Relaxed crystal structures

MnOsAs (P-62m), relaxed in r2SCAN:
{"group": "P-62m", "cell": {"a": 6.512, "c": 3.669}, "sites": [["Mn", "3f", 0.4063, 0, 0], ["Os", "3g", 0.7425, 0, 0.5], ["As", "1a", 0, 0, 0], ["As", "2d", "1/3", "2/3", 0.5]]}

TcMnAs (P-62m), relaxed in r2SCAN:
{"group": "P-62m", "cell": {"a": 6.733, "c": 3.388}, "sites": [["Mn", "3f", 0.396, 0, 0], ["Tc", "3g", 0.7356, 0, 0.5], ["As", "1a", 0, 0, 0], ["As", "2d", "1/3", "2/3", 0.5]]}

Fe2As (Amm2), relaxed in r2SCAN:
{"group": "Amm2", "cell": {"a": 3.372, "b": 11.6, "c": 6.19}, "sites": [["Fe", "2a", 0, 0, 0], ["Fe", "2b", 0.5, 0, 0.3147], ["Fe", "4d", 0, 0.2101, 0.4015], ["Fe", "4e", 0.5, 0.1394, 0.6979], ["As", "2a", 0, 0, 0.5947], ["As", "4e", 0.5, 0.1601, 0.0807]]}

TcMnAs (P4/nmm), relaxed in r2SCAN:
{"group": "P4/nmm", "origin": 1, "cell": {"a": 4.019, "c": 5.958}, "sites": [["Tc", "2a", 0, 0, 0], ["Mn", "2c", 0, 0.5, 0.3114], ["As", "2c", 0, 0.5, 0.7425]]}

TcMnAs (Ama2), relaxed in r2SCAN:
{"group": "Ama2", "cell": {"a": 6.812, "b": 11.632, "c": 6.725}, "sites": [["Tc", "4a", 0, 0, 0], ["Tc", "8c", 0.0236, 0.1321, 0.3963], ["Mn", "4b", 0.25, 0.1967, 0.0625], ["Mn", "4b", 0.25, 0.2997, 0.5664], ["Mn", "4b", 0.25, 0.4968, 0.1613], ["As", "4b", 0.25, 0.4873, 0.7655], ["As", "8c", -0.0001, 0.1671, 0.7637]]}
